Relaxed structures from a DFT study of these cases:
- a 2-atom Pd cluster on Mo(110)
- a single Pd adatom on Mo(110)
- a 3-atom Pd cluster on Mo(110)
- a 4-atom Pd cluster on Mo(110)
- a 5-atom Pd cluster on Mo(110)
- a 6-atom Pd cluster on Mo(110)

They can include metastable forms and reference structures, such as a clean host or a free molecule. Learned potentials proposed many of the starting structures, and made any amorphous part.

A slab (Mo96Pd4), relaxed in PBEsol with the first 48 atoms held:
100
Lattice="10.8412 -7.6659 0 7.2275 10.2212 0 0 0 25.0901" pbc="T T F"
Mo 7.227 -5.111 1.991
Mo 9.938 -5.111 1.991
Mo 3.614 -2.555 1.991
Mo 6.324 -2.555 1.991
Mo 9.034 -2.555 1.991
Mo 11.745 -2.555 1.991
Mo 0 0 1.991
Mo 2.71 0 1.991
Mo 5.42 0 1.991
Mo 8.13 0 1.991
Mo 10.841 0 1.991
Mo 13.552 0 1.991
Mo 1.807 2.555 1.991
Mo 4.517 2.555 1.991
Mo 7.227 2.555 1.991
Mo 9.937 2.555 1.991
Mo 12.649 2.555 1.991
Mo 15.359 2.555 1.991
Mo 3.614 5.111 1.991
Mo 6.324 5.111 1.991
Mo 9.035 5.111 1.991
Mo 11.745 5.111 1.991
Mo 5.42 7.666 1.991
Mo 8.13 7.666 1.991
Mo 9.034 -6.388 4.205
Mo 5.42 -3.833 4.205
Mo 8.13 -3.833 4.205
Mo 10.841 -3.833 4.205
Mo 1.807 -1.277 4.205
Mo 4.517 -1.277 4.205
Mo 7.227 -1.278 4.205
Mo 9.938 -1.278 4.205
Mo 12.649 -1.277 4.205
Mo 0.903 1.277 4.205
Mo 3.614 1.277 4.205
Mo 6.324 1.277 4.205
Mo 9.034 1.277 4.205
Mo 11.745 1.277 4.205
Mo 14.455 1.277 4.205
Mo 2.71 3.833 4.205
Mo 5.42 3.833 4.205
Mo 8.13 3.833 4.205
Mo 10.841 3.833 4.205
Mo 13.552 3.833 4.205
Mo 4.517 6.388 4.205
Mo 7.227 6.388 4.205
Mo 9.938 6.388 4.205
Mo 6.324 8.944 4.205
Mo 7.235 -5.09 6.419
Mo 9.935 -5.108 6.428
Mo 11.752 -2.561 6.42
Mo 6.335 -2.541 6.402
Mo 9.045 -2.543 6.397
Mo 2.706 -0.008 6.423
Mo 5.415 0.003 6.421
Mo 8.127 0.002 6.415
Mo 10.834 -0.014 6.397
Mo 13.548 0.002 6.428
Mo 16.259 0.011 6.427
Mo 1.802 2.55 6.418
Mo 9.928 2.54 6.402
Mo 12.631 2.542 6.419
Mo 4.513 2.558 6.414
Mo 7.223 2.559 6.421
Mo 15.349 2.562 6.431
Mo 18.058 2.554 6.427
Mo 3.618 5.117 6.418
Mo 6.33 5.118 6.423
Mo 9.048 5.105 6.432
Mo 8.136 7.662 6.434
Mo 10.851 7.655 6.432
Mo 11.751 5.106 6.454
Mo 11.736 -6.394 8.54
Mo 8.202 -3.747 8.544
Mo 4.524 -1.274 8.545
Mo 7.238 -1.255 8.532
Mo 9.941 -1.28 8.518
Mo 15.361 -1.268 8.54
Mo 11.687 1.182 8.543
Mo 3.6 1.281 8.538
Mo 6.303 1.292 8.539
Mo 9.017 1.26 8.532
Mo 17.128 1.304 8.544
Mo 2.726 3.822 8.536
Mo 5.413 3.845 8.538
Mo 8.13 3.825 8.545
Mo 7.246 6.385 8.536
Mo 9.044 8.928 8.536
Mo 9.02 -6.366 8.594
Mo 10.852 -3.835 8.551
Mo 5.491 -3.739 8.603
Mo 12.653 -1.287 8.551
Mo 14.429 1.284 8.594
Mo 10.776 3.735 8.603
Mo 13.527 3.85 8.59
Mo 9.991 6.351 8.595
Pd 7.415 -5.162 10.516
Pd 12.758 2.396 10.516
Pd 11.81 5.065 10.492
Pd 13.203 4.08 12.437

A slab (Mo96Pd5), relaxed in r2SCAN+rVV10 with the first 48 atoms held:
101
Lattice="10.8887 -7.6995 0 7.2591 10.266 0 0 0 25.2" pbc="T T F"
Mo 7.259 -5.133 2
Mo 9.981 -5.133 2
Mo 3.63 -2.566 2
Mo 6.352 -2.566 2
Mo 9.074 -2.566 2
Mo 11.796 -2.566 2
Mo 0 0 2
Mo 2.722 0 2
Mo 5.444 0 2
Mo 8.166 0 2
Mo 10.889 0 2
Mo 13.611 0 2
Mo 1.815 2.566 2
Mo 4.537 2.566 2
Mo 7.259 2.566 2
Mo 9.981 2.566 2
Mo 12.704 2.566 2
Mo 15.426 2.566 2
Mo 3.63 5.133 2
Mo 6.352 5.133 2
Mo 9.074 5.133 2
Mo 11.796 5.133 2
Mo 5.444 7.7 2
Mo 8.166 7.7 2
Mo 9.074 -6.416 4.223
Mo 5.444 -3.85 4.223
Mo 8.166 -3.85 4.223
Mo 10.889 -3.85 4.223
Mo 1.815 -1.283 4.223
Mo 4.537 -1.283 4.223
Mo 7.259 -1.283 4.223
Mo 9.981 -1.283 4.223
Mo 12.704 -1.283 4.223
Mo 0.907 1.283 4.223
Mo 3.63 1.283 4.223
Mo 6.352 1.283 4.223
Mo 9.074 1.283 4.223
Mo 11.796 1.283 4.223
Mo 14.518 1.283 4.223
Mo 2.722 3.85 4.223
Mo 5.444 3.85 4.223
Mo 8.166 3.85 4.223
Mo 10.889 3.85 4.223
Mo 13.611 3.85 4.223
Mo 4.537 6.416 4.223
Mo 7.259 6.416 4.223
Mo 9.981 6.416 4.223
Mo 6.352 8.983 4.223
Mo 12.712 -5.103 6.423
Mo 6.348 -2.57 6.449
Mo 9.065 -2.596 6.423
Mo 3.626 -2.541 6.436
Mo 2.727 0.023 6.426
Mo 5.444 0 6.445
Mo 8.162 -0.023 6.427
Mo 7.263 2.541 6.436
Mo 4.541 2.57 6.449
Mo 12.708 2.591 6.441
Mo 6.352 5.108 6.441
Mo 11.795 5.158 6.441
Mo 5.44 7.675 6.442
Mo 9.985 -5.147 6.451
Mo 11.793 -2.552 6.451
Mo 14.515 -2.558 6.453
Mo 10.885 0.01 6.468
Mo 13.604 0.01 6.465
Mo 9.984 2.571 6.479
Mo 15.433 2.556 6.465
Mo 9.074 5.133 6.484
Mo 14.522 5.125 6.453
Mo 8.164 7.695 6.479
Mo 7.263 10.256 6.467
Mo 11.85 -6.322 8.586
Mo 8.176 -3.892 8.573
Mo 5.434 -3.821 8.578
Mo 10.889 -3.85 8.597
Mo 13.601 -3.808 8.574
Mo 9.927 -1.377 8.586
Mo 7.255 -1.315 8.573
Mo 1.849 -1.17 8.639
Mo 4.521 -1.243 8.575
Mo 12.681 -1.248 8.633
Mo 6.368 1.243 8.575
Mo 9.04 1.171 8.639
Mo 3.633 1.314 8.573
Mo 14.518 1.283 8.592
Mo 8.145 3.717 8.648
Mo 5.455 3.82 8.577
Mo 16.355 3.814 8.633
Mo 13.619 3.868 8.582
Mo 4.528 6.398 8.582
Mo 10.002 6.549 8.647
Mo 11.82 1.398 8.653
Mo 10.926 3.96 8.65
Mo 7.221 6.305 8.651
Mo 6.327 8.868 8.654
Pd 10.891 -7.612 10.554
Pd 10.887 -0.088 10.554
Pd 10.005 2.547 10.595
Pd 9.075 5.133 10.581
Pd 8.144 7.718 10.595

A slab (Mo96Pd5), relaxed in r2SCAN+rVV10 with the first 48 atoms held:
101
Lattice="10.8887 -7.6995 0 7.2591 10.266 0 0 0 25.2" pbc="T T F"
Mo 7.259 -5.133 2
Mo 9.981 -5.133 2
Mo 3.63 -2.566 2
Mo 6.352 -2.566 2
Mo 9.074 -2.566 2
Mo 11.796 -2.566 2
Mo 0 0 2
Mo 2.722 0 2
Mo 5.444 0 2
Mo 8.166 0 2
Mo 10.889 0 2
Mo 13.611 0 2
Mo 1.815 2.566 2
Mo 4.537 2.566 2
Mo 7.259 2.566 2
Mo 9.981 2.566 2
Mo 12.704 2.566 2
Mo 15.426 2.566 2
Mo 3.63 5.133 2
Mo 6.352 5.133 2
Mo 9.074 5.133 2
Mo 11.796 5.133 2
Mo 5.444 7.7 2
Mo 8.166 7.7 2
Mo 9.074 -6.416 4.223
Mo 5.444 -3.85 4.223
Mo 8.166 -3.85 4.223
Mo 10.889 -3.85 4.223
Mo 1.815 -1.283 4.223
Mo 4.537 -1.283 4.223
Mo 7.259 -1.283 4.223
Mo 9.981 -1.283 4.223
Mo 12.704 -1.283 4.223
Mo 0.907 1.283 4.223
Mo 3.63 1.283 4.223
Mo 6.352 1.283 4.223
Mo 9.074 1.283 4.223
Mo 11.796 1.283 4.223
Mo 14.518 1.283 4.223
Mo 2.722 3.85 4.223
Mo 5.444 3.85 4.223
Mo 8.166 3.85 4.223
Mo 10.889 3.85 4.223
Mo 13.611 3.85 4.223
Mo 4.537 6.416 4.223
Mo 7.259 6.416 4.223
Mo 9.981 6.416 4.223
Mo 6.352 8.983 4.223
Mo 6.339 -2.579 6.437
Mo 2.717 -0.013 6.442
Mo 8.156 -0.025 6.43
Mo 7.271 2.585 6.446
Mo 9.995 2.588 6.437
Mo 6.367 5.138 6.438
Mo 9.086 5.144 6.442
Mo 11.81 5.14 6.433
Mo 10.882 7.686 6.434
Mo 7.264 -5.133 6.451
Mo 9.989 -5.13 6.457
Mo 9.066 -2.564 6.466
Mo 11.788 -2.56 6.462
Mo 0 -0.001 6.451
Mo 5.438 -0.017 6.456
Mo 10.89 -0.004 6.452
Mo 13.601 -0.003 6.459
Mo 1.823 2.562 6.451
Mo 4.546 2.564 6.478
Mo 12.707 2.567 6.457
Mo 15.423 2.565 6.451
Mo 3.638 5.129 6.461
Mo 5.444 7.7 6.457
Mo 8.164 7.697 6.452
Mo 9.085 -6.423 8.582
Mo 8.16 -3.846 8.594
Mo 10.91 -3.848 8.587
Mo 13.608 -3.847 8.615
Mo 7.195 -1.353 8.649
Mo 4.505 -1.341 8.613
Mo 9.93 -1.263 8.642
Mo 12.678 -1.273 8.585
Mo 3.605 1.239 8.65
Mo 0.926 1.289 8.59
Mo 6.435 1.262 8.612
Mo 9.119 1.27 8.552
Mo 11.799 1.308 8.641
Mo 14.494 1.278 8.586
Mo 17.234 1.294 8.585
Mo 13.624 3.847 8.593
Mo 10.943 3.888 8.605
Mo 4.548 6.403 8.583
Mo 7.268 6.401 8.585
Mo 9.987 6.413 8.572
Mo 12.703 6.412 8.57
Mo 9.066 8.984 8.578
Mo 5.502 3.879 8.665
Mo 8.192 3.904 8.656
Pd 8.079 0.147 10.586
Pd 5.214 0.195 10.605
Pd 9.7 2.671 10.575
Pd 4.125 2.832 10.644
Pd 6.884 2.747 10.708

A slab (Mo96Pd5), relaxed in r2SCAN+rVV10 with the first 48 atoms held:
101
Lattice="10.8887 -7.6995 0 7.2591 10.266 0 0 0 25.2" pbc="T T F"
Mo 7.259 -5.133 2
Mo 9.981 -5.133 2
Mo 3.63 -2.566 2
Mo 6.352 -2.566 2
Mo 9.074 -2.566 2
Mo 11.796 -2.566 2
Mo 0 0 2
Mo 2.722 0 2
Mo 5.444 0 2
Mo 8.166 0 2
Mo 10.889 0 2
Mo 13.611 0 2
Mo 1.815 2.566 2
Mo 4.537 2.566 2
Mo 7.259 2.566 2
Mo 9.981 2.566 2
Mo 12.704 2.566 2
Mo 15.426 2.566 2
Mo 3.63 5.133 2
Mo 6.352 5.133 2
Mo 9.074 5.133 2
Mo 11.796 5.133 2
Mo 5.444 7.7 2
Mo 8.166 7.7 2
Mo 9.074 -6.416 4.223
Mo 5.444 -3.85 4.223
Mo 8.166 -3.85 4.223
Mo 10.889 -3.85 4.223
Mo 1.815 -1.283 4.223
Mo 4.537 -1.283 4.223
Mo 7.259 -1.283 4.223
Mo 9.981 -1.283 4.223
Mo 12.704 -1.283 4.223
Mo 0.907 1.283 4.223
Mo 3.63 1.283 4.223
Mo 6.352 1.283 4.223
Mo 9.074 1.283 4.223
Mo 11.796 1.283 4.223
Mo 14.518 1.283 4.223
Mo 2.722 3.85 4.223
Mo 5.444 3.85 4.223
Mo 8.166 3.85 4.223
Mo 10.889 3.85 4.223
Mo 13.611 3.85 4.223
Mo 4.537 6.416 4.223
Mo 7.259 6.416 4.223
Mo 9.981 6.416 4.223
Mo 6.352 8.983 4.223
Mo 11.803 -2.554 6.431
Mo 10.882 0 6.449
Mo 13.6 0.008 6.442
Mo 4.546 2.577 6.431
Mo 7.261 2.561 6.449
Mo 9.981 2.567 6.444
Mo 12.701 2.572 6.449
Mo 15.416 2.556 6.431
Mo 3.64 5.148 6.416
Mo 6.362 5.125 6.442
Mo 9.08 5.133 6.449
Mo 5.434 7.684 6.416
Mo 8.159 7.687 6.431
Mo 7.275 -5.137 6.468
Mo 9.988 -5.138 6.487
Mo 3.621 -2.553 6.468
Mo 6.352 -2.567 6.483
Mo 9.082 -2.581 6.467
Mo 2.716 0.005 6.487
Mo 5.428 0.003 6.468
Mo 8.158 -0.013 6.46
Mo 1.823 2.578 6.462
Mo 11.805 5.146 6.46
Mo 7.251 10.255 6.462
Mo 2.811 3.975 8.543
Mo 6.263 8.857 8.543
Mo 5.453 -3.838 8.583
Mo 7.251 -1.295 8.583
Mo 9.989 -1.292 8.591
Mo 12.7 -1.257 8.581
Mo 6.341 1.287 8.591
Mo 9.068 1.276 8.576
Mo 11.778 1.296 8.586
Mo 14.492 1.278 8.581
Mo 8.184 3.837 8.587
Mo 13.622 3.845 8.591
Mo 5.47 3.856 8.581
Mo 10.894 3.857 8.576
Mo 4.537 6.416 8.55
Mo 7.262 6.39 8.581
Mo 9.974 6.425 8.591
Mo 8.244 -3.904 8.658
Mo 10.957 -3.776 8.66
Mo 4.459 -1.228 8.659
Mo 0.907 1.283 8.686
Mo 3.676 1.373 8.66
Mo 16.286 3.761 8.66
Mo 9.005 8.909 8.66
Pd 10.072 -5.197 10.615
Pd 2.631 0.064 10.616
Pd 1.969 2.784 10.556
Pd 7.106 10.049 10.556
Pd 0.907 1.283 12.397

A slab (Mo96Pd5), relaxed in RPBE with the first 48 atoms held:
101
Lattice="10.9981 -7.7769 0 7.3321 10.3691 0 0 0 25.4533" pbc="T T F"
Mo 7.332 -5.185 2.02
Mo 10.081 -5.185 2.02
Mo 3.667 -2.592 2.02
Mo 6.416 -2.592 2.02
Mo 9.165 -2.592 2.02
Mo 11.915 -2.592 2.02
Mo 0 0 2.02
Mo 2.749 0 2.02
Mo 5.499 0 2.02
Mo 8.248 0 2.02
Mo 10.998 0 2.02
Mo 13.748 0 2.02
Mo 1.833 2.592 2.02
Mo 4.583 2.592 2.02
Mo 7.332 2.592 2.02
Mo 10.081 2.592 2.02
Mo 12.832 2.592 2.02
Mo 15.581 2.592 2.02
Mo 3.667 5.185 2.02
Mo 6.416 5.185 2.02
Mo 9.165 5.185 2.02
Mo 11.915 5.185 2.02
Mo 5.499 7.777 2.02
Mo 8.248 7.777 2.02
Mo 9.165 -6.481 4.265
Mo 5.499 -3.889 4.265
Mo 8.248 -3.889 4.265
Mo 10.998 -3.889 4.265
Mo 1.833 -1.296 4.265
Mo 4.583 -1.296 4.265
Mo 7.332 -1.296 4.265
Mo 10.081 -1.296 4.265
Mo 12.832 -1.296 4.265
Mo 0.916 1.296 4.265
Mo 3.667 1.296 4.265
Mo 6.416 1.296 4.265
Mo 9.165 1.296 4.265
Mo 11.915 1.296 4.265
Mo 14.664 1.296 4.265
Mo 2.749 3.889 4.265
Mo 5.499 3.889 4.265
Mo 8.248 3.889 4.265
Mo 10.998 3.889 4.265
Mo 13.748 3.889 4.265
Mo 4.583 6.48 4.265
Mo 7.332 6.48 4.265
Mo 10.081 6.48 4.265
Mo 6.416 9.073 4.265
Mo 10.085 -5.199 6.517
Mo 12.842 -5.155 6.485
Mo 3.66 -2.564 6.5
Mo 6.41 -2.597 6.514
Mo 9.155 -2.622 6.484
Mo 11.911 -2.578 6.517
Mo 14.66 -2.583 6.517
Mo 2.755 0.026 6.49
Mo 5.499 0 6.511
Mo 8.244 -0.026 6.49
Mo 10.994 0.009 6.539
Mo 13.739 0.012 6.531
Mo 4.588 2.597 6.514
Mo 7.338 2.564 6.5
Mo 12.834 2.619 6.506
Mo 15.589 2.58 6.53
Mo 6.418 5.157 6.506
Mo 11.912 5.212 6.506
Mo 14.668 5.176 6.517
Mo 5.496 7.75 6.506
Mo 7.336 10.36 6.539
Mo 10.086 2.596 6.55
Mo 9.165 5.185 6.555
Mo 8.244 7.773 6.55
Mo 7.332 -1.33 8.648
Mo 3.666 1.329 8.648
Mo 11.969 -6.4 8.673
Mo 5.489 -3.864 8.651
Mo 8.256 -3.927 8.652
Mo 10.998 -3.889 8.669
Mo 13.74 -3.85 8.651
Mo 10.027 -1.378 8.673
Mo 4.563 -1.256 8.65
Mo 12.823 -1.271 8.708
Mo 1.871 -1.192 8.724
Mo 9.127 1.191 8.724
Mo 6.436 1.256 8.65
Mo 14.664 1.296 8.667
Mo 11.93 1.401 8.742
Mo 8.232 3.761 8.73
Mo 5.509 3.864 8.651
Mo 13.753 3.902 8.658
Mo 16.504 3.863 8.708
Mo 11.03 3.99 8.735
Mo 7.3 6.379 8.736
Mo 4.578 6.467 8.658
Mo 10.098 6.608 8.73
Mo 6.4 8.969 8.742
Pd 10.911 -7.615 10.697
Pd 11.079 -0.158 10.696
Pd 10.133 2.542 10.73
Pd 9.162 5.187 10.715
Pd 8.191 7.832 10.73

A slab (Mo96Pd5), relaxed in PBEsol with the first 48 atoms held:
101
Lattice="10.8412 -7.6659 0 7.2275 10.2212 0 0 0 25.0901" pbc="T T F"
Mo 7.227 -5.111 1.991
Mo 9.938 -5.111 1.991
Mo 3.614 -2.555 1.991
Mo 6.324 -2.555 1.991
Mo 9.034 -2.555 1.991
Mo 11.745 -2.555 1.991
Mo 0 0 1.991
Mo 2.71 0 1.991
Mo 5.42 0 1.991
Mo 8.13 0 1.991
Mo 10.841 0 1.991
Mo 13.552 0 1.991
Mo 1.807 2.555 1.991
Mo 4.517 2.555 1.991
Mo 7.227 2.555 1.991
Mo 9.937 2.555 1.991
Mo 12.649 2.555 1.991
Mo 15.359 2.555 1.991
Mo 3.614 5.111 1.991
Mo 6.324 5.111 1.991
Mo 9.035 5.111 1.991
Mo 11.745 5.111 1.991
Mo 5.42 7.666 1.991
Mo 8.13 7.666 1.991
Mo 9.034 -6.388 4.205
Mo 5.42 -3.833 4.205
Mo 8.13 -3.833 4.205
Mo 10.841 -3.833 4.205
Mo 1.807 -1.277 4.205
Mo 4.517 -1.277 4.205
Mo 7.227 -1.278 4.205
Mo 9.938 -1.278 4.205
Mo 12.649 -1.277 4.205
Mo 0.903 1.277 4.205
Mo 3.614 1.277 4.205
Mo 6.324 1.277 4.205
Mo 9.034 1.277 4.205
Mo 11.745 1.277 4.205
Mo 14.455 1.277 4.205
Mo 2.71 3.833 4.205
Mo 5.42 3.833 4.205
Mo 8.13 3.833 4.205
Mo 10.841 3.833 4.205
Mo 13.552 3.833 4.205
Mo 4.517 6.388 4.205
Mo 7.227 6.388 4.205
Mo 9.938 6.388 4.205
Mo 6.324 8.944 4.205
Mo 9.941 -5.124 6.419
Mo 12.657 -5.081 6.387
Mo 6.318 -2.561 6.417
Mo 9.025 -2.585 6.387
Mo 3.607 -2.526 6.402
Mo 11.742 -2.542 6.419
Mo 14.45 -2.545 6.424
Mo 2.715 0.025 6.392
Mo 5.421 0 6.414
Mo 8.126 -0.025 6.392
Mo 10.838 0.008 6.443
Mo 13.543 0.013 6.435
Mo 7.234 2.526 6.402
Mo 15.367 2.543 6.435
Mo 4.523 2.561 6.417
Mo 12.652 2.581 6.409
Mo 6.326 5.083 6.408
Mo 11.742 5.138 6.408
Mo 14.46 5.1 6.424
Mo 5.417 7.64 6.409
Mo 7.23 10.213 6.444
Mo 9.942 2.56 6.456
Mo 9.034 5.11 6.459
Mo 8.127 7.661 6.456
Mo 11.802 -6.28 8.545
Mo 8.137 -3.877 8.528
Mo 5.408 -3.802 8.532
Mo 13.546 -3.789 8.528
Mo 9.88 -1.385 8.544
Mo 7.219 -1.314 8.526
Mo 4.502 -1.236 8.532
Mo 6.34 1.237 8.532
Mo 3.622 1.315 8.526
Mo 5.433 3.802 8.533
Mo 13.56 3.85 8.538
Mo 4.508 6.371 8.539
Mo 10.841 -3.833 8.555
Mo 12.621 -1.24 8.592
Mo 1.84 -1.148 8.597
Mo 9.001 1.148 8.597
Mo 14.455 1.278 8.554
Mo 11.769 1.402 8.61
Mo 8.113 3.687 8.606
Mo 16.289 3.796 8.591
Mo 10.877 3.96 8.608
Mo 7.192 6.261 8.608
Mo 9.956 6.534 8.607
Mo 6.299 8.82 8.61
Pd 10.843 -7.582 10.488
Pd 10.84 -0.084 10.488
Pd 9.959 2.537 10.53
Pd 9.034 5.11 10.521
Pd 8.11 7.683 10.53

A slab (Mo96Pd5), relaxed in RPBE with the first 48 atoms held:
101
Lattice="10.9981 -7.7769 0 7.3321 10.3691 0 0 0 25.4533" pbc="T T F"
Mo 7.332 -5.185 2.02
Mo 10.081 -5.185 2.02
Mo 3.667 -2.592 2.02
Mo 6.416 -2.592 2.02
Mo 9.165 -2.592 2.02
Mo 11.915 -2.592 2.02
Mo 0 0 2.02
Mo 2.749 0 2.02
Mo 5.499 0 2.02
Mo 8.248 0 2.02
Mo 10.998 0 2.02
Mo 13.748 0 2.02
Mo 1.833 2.592 2.02
Mo 4.583 2.592 2.02
Mo 7.332 2.592 2.02
Mo 10.081 2.592 2.02
Mo 12.832 2.592 2.02
Mo 15.581 2.592 2.02
Mo 3.667 5.185 2.02
Mo 6.416 5.185 2.02
Mo 9.165 5.185 2.02
Mo 11.915 5.185 2.02
Mo 5.499 7.777 2.02
Mo 8.248 7.777 2.02
Mo 9.165 -6.481 4.265
Mo 5.499 -3.889 4.265
Mo 8.248 -3.889 4.265
Mo 10.998 -3.889 4.265
Mo 1.833 -1.296 4.265
Mo 4.583 -1.296 4.265
Mo 7.332 -1.296 4.265
Mo 10.081 -1.296 4.265
Mo 12.832 -1.296 4.265
Mo 0.916 1.296 4.265
Mo 3.667 1.296 4.265
Mo 6.416 1.296 4.265
Mo 9.165 1.296 4.265
Mo 11.915 1.296 4.265
Mo 14.664 1.296 4.265
Mo 2.749 3.889 4.265
Mo 5.499 3.889 4.265
Mo 8.248 3.889 4.265
Mo 10.998 3.889 4.265
Mo 13.748 3.889 4.265
Mo 4.583 6.48 4.265
Mo 7.332 6.48 4.265
Mo 10.081 6.48 4.265
Mo 6.416 9.073 4.265
Mo 7.35 -5.189 6.534
Mo 3.656 -2.577 6.534
Mo 6.415 -2.592 6.548
Mo 9.175 -2.608 6.534
Mo 11.922 -2.581 6.496
Mo 5.481 0.004 6.534
Mo 8.239 -0.014 6.525
Mo 10.991 0 6.514
Mo 13.737 0.008 6.506
Mo 1.841 2.603 6.53
Mo 4.591 2.603 6.496
Mo 7.334 2.586 6.514
Mo 10.082 2.592 6.509
Mo 12.829 2.599 6.514
Mo 15.572 2.581 6.496
Mo 3.677 5.2 6.48
Mo 6.427 5.177 6.506
Mo 9.172 5.185 6.514
Mo 11.924 5.198 6.525
Mo 5.488 7.762 6.479
Mo 8.241 7.765 6.496
Mo 7.324 10.358 6.53
Mo 10.09 -5.191 6.556
Mo 2.741 0.006 6.556
Mo 2.838 4.013 8.625
Mo 4.582 6.481 8.624
Mo 6.327 8.948 8.625
Mo 5.507 -3.878 8.659
Mo 8.326 -3.943 8.736
Mo 11.068 -3.814 8.744
Mo 7.325 -1.307 8.659
Mo 10.09 -1.305 8.669
Mo 12.828 -1.27 8.656
Mo 4.505 -1.241 8.736
Mo 6.405 1.301 8.669
Mo 9.16 1.289 8.654
Mo 11.897 1.308 8.663
Mo 14.638 1.29 8.656
Mo 3.713 1.387 8.744
Mo 16.451 3.798 8.744
Mo 5.525 3.895 8.656
Mo 8.266 3.876 8.663
Mo 11.003 3.895 8.654
Mo 13.758 3.883 8.669
Mo 7.335 6.454 8.656
Mo 10.073 6.489 8.669
Mo 9.095 8.999 8.744
Mo 0.916 1.296 8.782
Pd 10.155 -5.236 10.744
Pd 2.676 0.052 10.743
Pd 1.994 2.82 10.688
Pd 7.171 10.142 10.688
Pd 0.917 1.297 12.594

A slab (Mo96Pd5), relaxed in PBEsol with the first 48 atoms held:
101
Lattice="10.8412 -7.6659 0 7.2275 10.2212 0 0 0 25.0901" pbc="T T F"
Mo 7.227 -5.111 1.991
Mo 9.938 -5.111 1.991
Mo 3.614 -2.555 1.991
Mo 6.324 -2.555 1.991
Mo 9.034 -2.555 1.991
Mo 11.745 -2.555 1.991
Mo 0 0 1.991
Mo 2.71 0 1.991
Mo 5.42 0 1.991
Mo 8.13 0 1.991
Mo 10.841 0 1.991
Mo 13.552 0 1.991
Mo 1.807 2.555 1.991
Mo 4.517 2.555 1.991
Mo 7.227 2.555 1.991
Mo 9.937 2.555 1.991
Mo 12.649 2.555 1.991
Mo 15.359 2.555 1.991
Mo 3.614 5.111 1.991
Mo 6.324 5.111 1.991
Mo 9.035 5.111 1.991
Mo 11.745 5.111 1.991
Mo 5.42 7.666 1.991
Mo 8.13 7.666 1.991
Mo 9.034 -6.388 4.205
Mo 5.42 -3.833 4.205
Mo 8.13 -3.833 4.205
Mo 10.841 -3.833 4.205
Mo 1.807 -1.277 4.205
Mo 4.517 -1.277 4.205
Mo 7.227 -1.278 4.205
Mo 9.938 -1.278 4.205
Mo 12.649 -1.277 4.205
Mo 0.903 1.277 4.205
Mo 3.614 1.277 4.205
Mo 6.324 1.277 4.205
Mo 9.034 1.277 4.205
Mo 11.745 1.277 4.205
Mo 14.455 1.277 4.205
Mo 2.71 3.833 4.205
Mo 5.42 3.833 4.205
Mo 8.13 3.833 4.205
Mo 10.841 3.833 4.205
Mo 13.552 3.833 4.205
Mo 4.517 6.388 4.205
Mo 7.227 6.388 4.205
Mo 9.938 6.388 4.205
Mo 6.324 8.944 4.205
Mo 7.245 -5.113 6.439
Mo 6.324 -2.555 6.449
Mo 9.043 -2.571 6.439
Mo 3.605 -2.54 6.439
Mo 11.752 -2.543 6.398
Mo 5.403 0.003 6.439
Mo 8.121 -0.014 6.426
Mo 10.833 0 6.417
Mo 13.54 0.008 6.41
Mo 7.23 2.548 6.417
Mo 15.349 2.544 6.398
Mo 1.816 2.568 6.432
Mo 4.526 2.566 6.398
Mo 9.938 2.555 6.412
Mo 12.646 2.563 6.417
Mo 3.625 5.126 6.381
Mo 6.335 5.103 6.41
Mo 9.042 5.111 6.417
Mo 11.754 5.125 6.426
Mo 5.41 7.65 6.381
Mo 8.124 7.653 6.398
Mo 7.219 10.209 6.432
Mo 9.947 -5.117 6.462
Mo 2.701 0.007 6.463
Mo 5.43 -3.82 8.537
Mo 7.218 -1.29 8.537
Mo 9.944 -1.282 8.548
Mo 12.643 -1.246 8.535
Mo 6.317 1.282 8.548
Mo 9.029 1.271 8.531
Mo 11.726 1.291 8.54
Mo 14.424 1.272 8.535
Mo 5.452 3.839 8.535
Mo 8.149 3.82 8.54
Mo 10.846 3.84 8.531
Mo 13.558 3.828 8.548
Mo 2.804 3.965 8.502
Mo 4.517 6.388 8.501
Mo 7.232 6.357 8.535
Mo 9.931 6.393 8.548
Mo 6.231 8.811 8.501
Mo 8.214 -3.892 8.619
Mo 10.919 -3.751 8.618
Mo 4.434 -1.219 8.619
Mo 0.903 1.278 8.645
Mo 3.665 1.378 8.618
Mo 16.211 3.732 8.618
Mo 8.956 8.862 8.618
Pd 1.958 2.769 10.502
Pd 7.076 10.007 10.502
Pd 10.036 -5.18 10.555
Pd 2.611 0.07 10.555
Pd 0.903 1.278 12.336
